Relaxed structures: Pm-3m KZnF3(110) on Fd-3m Si(110)

1 cell of KZnF3(110) on 1 of Si(110), with [001] along [1-10]; the film is strained by −4.8% and −4.8% in the plane and +4.7% along its normal. The learned potential PET-MAD placed the film on the substrate, for up to three pairs of terminations. DFT then relaxed up to 6 Å on each side of the interface, with the rest of the substrate held and the rest of the film rigid, and the same atoms of each slab alone.

The interface (21 F, 2 H, 7 K, 24 Si and 7 Zn atoms), relaxed in r2SCAN+rVV10:
61
Lattice="3.8403 0 0 0 5.431 0 0 0 57.6" pbc="T T F"
H 0.008 2.223 6.712
H 1.932 4.58 6.712
Si 1.927 0.02 7.928
Si 0.008 1.355 7.929
Si 0.006 2.723 9.828
Si 1.927 4.077 9.827
Si 1.922 0.004 11.742
Si 0.004 1.359 11.741
Si 0 2.716 13.655
Si 1.92 4.073 13.655
Si 1.92 0 15.575
Si 0 1.358 15.575
Si 0 2.716 17.495
Si 1.92 4.073 17.495
Si 1.92 0 19.416
Si 0 1.358 19.416
Si 0 2.716 21.336
Si 1.92 4.073 21.336
Si 1.92 0 23.256
Si 0 1.358 23.256
Si 1.919 4.062 25.142
Si 3.84 2.7 25.223
Si 1.919 0.013 27.017
Si 3.839 1.374 27.203
Si 1.919 4.017 28.845
Si 3.838 2.686 29.229
F 1.922 5.218 29.998
Zn 3.83 1.865 31.557
F 1.91 1.71 32.033
K 1.908 4.447 32.284
F 3.829 0.405 33.263
F 3.829 3.105 33.308
K 1.909 1.774 34.778
Zn 3.829 4.508 34.811
F 1.909 4.494 34.877
F 3.829 0.432 36.284
F 3.829 3.148 36.284
F 1.909 1.79 37.778
Zn 3.829 1.79 37.778
K 1.909 4.505 37.778
F 3.829 0.432 39.272
F 3.829 3.148 39.272
K 1.909 1.79 40.766
F 1.909 4.505 40.766
Zn 3.829 4.505 40.766
F 3.829 0.432 42.26
F 3.829 3.148 42.26
F 1.909 1.79 43.754
Zn 3.829 1.79 43.754
K 1.909 4.505 43.754
F 3.829 0.432 45.247
F 3.829 3.148 45.247
K 1.909 1.815 46.707
F 1.909 4.497 46.739
Zn 3.829 4.503 46.746
F 3.828 0.551 48.103
F 3.826 3.219 48.324
Zn 3.829 1.752 49.703
K 1.907 4.656 49.729
F 1.911 2.123 49.873
F 3.825 0.327 50.92

The strained slab of Pm-3m KZnF3(110) alone (21 F, 7 K and 7 Zn atoms), relaxed in r2SCAN+rVV10:
35
Lattice="3.8403 0 0 0 5.431 0 0 0 33.6" pbc="T T F"
F 3.826 0.398 6.664
F 1.907 2.191 7.694
K 1.906 4.726 7.824
Zn 3.827 1.827 7.871
F 3.826 3.306 9.232
F 3.827 0.635 9.478
F 1.907 4.569 10.831
Zn 3.827 4.579 10.818
K 1.907 1.891 10.865
F 3.827 0.508 12.319
F 3.827 3.224 12.319
F 1.907 1.866 13.813
Zn 3.827 1.866 13.813
K 1.907 4.581 13.813
F 3.827 0.508 15.307
F 3.827 3.224 15.307
K 1.907 1.866 16.801
F 1.907 4.581 16.801
Zn 3.827 4.581 16.801
F 3.827 0.508 18.295
F 3.827 3.224 18.295
F 1.907 1.866 19.789
Zn 3.827 1.866 19.789
K 1.907 4.581 19.789
F 3.827 0.508 21.283
F 3.827 3.224 21.283
K 1.907 1.891 22.742
F 1.908 4.573 22.775
Zn 3.827 4.578 22.781
F 3.826 0.626 24.138
F 3.825 3.295 24.359
Zn 3.828 1.828 25.738
K 1.905 4.732 25.764
F 1.909 2.199 25.908
F 3.824 0.403 26.955
